Relaxed surfaces of Zr4S5 (C2/m)

Miller indices refer to the conventional cell with roughly a = 12.2 Å, b = 3.7 Å, c = 9.0 Å, beta = 119.5°. A slab's termination, or an adsorbate's site, needn't be the most stable one. Unless it was free, the lattice is the bulk crystal's, which may come from another functional.

A (001) slab (10 S and 8 Zr atoms), relaxed in r2SCAN:
18
Lattice="3.7051 0 0 -1.8526 6.1312 0 0 0 29.0701" pbc="T T F"
S 0 3.511 7.494
Zr 1.853 4.907 8.56
S 1.853 0.635 9.011
Zr 0 2.407 9.846
S 1.853 3.858 10.702
Zr 0 5.444 11.37
S 0 1.019 12.169
Zr 1.853 2.784 12.889
S 0 4.407 13.787
S 1.853 1.724 15.284
Zr 0 3.347 16.181
S 1.853 5.112 16.901
Zr 1.853 0.687 17.7
S 0 2.273 18.368
Zr 1.853 3.724 19.224
S 0 5.496 20.059
Zr 0 1.224 20.51
S 1.853 2.62 21.576

A (31-2) slab (20 S and 16 Zr atoms), relaxed in r2SCAN with the first 18 atoms held:
36
Lattice="8.1548 0 0 -0.0247 8.2752 0 0 0 23.0643" pbc="T T F"
Zr 3.212 6.744 10.115
Zr 0.088 0.033 10.239
S 2.406 0.834 10.224
Zr 4.725 1.635 10.21
S 7.242 2.448 10.246
S 4.033 4.205 10.169
S 5.7 7.495 10.202
Zr 1.576 3.199 10.334
S 0.755 5.739 10.28
Zr 2.395 0.955 12.731
S 4.883 1.706 12.818
S 1.565 3.32 12.84
Zr 3.883 4.121 12.825
S 3.191 6.691 12.784
Zr 7.401 2.519 12.855
S 6.401 4.934 12.862
Zr 0.735 5.685 12.949
S 8.068 8.225 12.896
S 6.488 5.164 7.197
S 3.157 6.626 7.317
S 4.8 1.696 7.497
S 1.663 3.265 7.587
S 8.049 8.196 7.584
Zr 2.406 0.699 7.842
Zr 4.071 4.335 7.763
Zr 0.886 5.757 7.825
Zr 5.484 7.433 7.756
Zr 1.565 3.455 15.223
Zr 3.06 6.672 15.239
Zr 6.617 4.996 15.309
Zr 8.03 8.094 15.301
S 2.308 0.889 15.477
S 4.052 4.233 15.48
S 7.326 2.458 15.567
S 0.789 5.803 15.748
S 5.613 7.265 15.868

A (201) slab (15 S and 12 Zr atoms), relaxed in r2SCAN with the first 9 atoms held:
27
Lattice="3.7051 0 0 1.8526 13.1551 0 0 0 25.0045" pbc="T T F"
S 3.705 9.638 11.121
Zr 1.853 7.802 11.295
S 3.705 5.963 11.817
Zr 1.853 4.083 12.213
S 3.705 2.415 12.502
Zr 1.853 0.748 12.792
S 1.853 12.023 13.188
Zr 3.705 10.184 13.71
S 1.853 8.348 13.884
S 3.705 1.115 7.429
S 1.853 10.734 7.868
Zr 3.705 12.681 8.114
S 1.853 7.256 8.594
Zr 3.705 9.012 8.794
Zr 3.705 5.678 9.394
S 1.853 3.724 9.483
Zr 3.705 1.751 9.967
S 3.705 13.109 10.454
S 1.853 4.876 14.551
Zr 3.705 3.08 15.037
S 1.853 1.107 15.522
Zr 1.853 12.308 15.61
Zr 1.853 8.974 16.211
S 3.705 10.729 16.41
Zr 1.853 5.305 16.89
S 3.705 7.252 17.136
S 3.705 3.716 17.575

A (101) slab (20 S and 16 Zr atoms), relaxed in r2SCAN with the first 18 atoms held:
36
Lattice="3.7051 0 0 0 18.4614 0 0 0 22.9961" pbc="T T F"
S 0 3.654 10.146
Zr 1.853 16.525 10.08
S 0 7.393 10.184
Zr 1.853 9.315 10.165
S 0 11.007 10.208
S 0 14.62 10.232
Zr 1.853 5.488 10.336
Zr 1.853 12.698 10.251
S 0 18.359 10.27
Zr 0 3.753 12.745
Zr 0 10.963 12.66
S 1.853 16.553 12.726
S 1.853 1.831 12.764
S 1.853 5.445 12.788
Zr 0 7.136 12.831
S 1.853 9.058 12.812
S 1.853 12.798 12.85
Zr 0 18.388 12.916
S 1.853 1.692 7.204
S 1.853 16.655 7.308
S 1.853 13.03 7.414
S 1.853 9.433 7.528
S 1.853 5.233 7.606
Zr 0 3.49 7.772
Zr 0 14.94 7.817
Zr 0 11.162 7.858
Zr 0 18.326 7.861
Zr 1.853 5.289 15.138
Zr 1.853 16.586 15.136
Zr 1.853 1.511 15.179
Zr 1.853 12.961 15.224
S 0 11.218 15.39
S 0 7.018 15.468
S 0 3.421 15.582
S 0 18.257 15.688
S 0 14.759 15.792
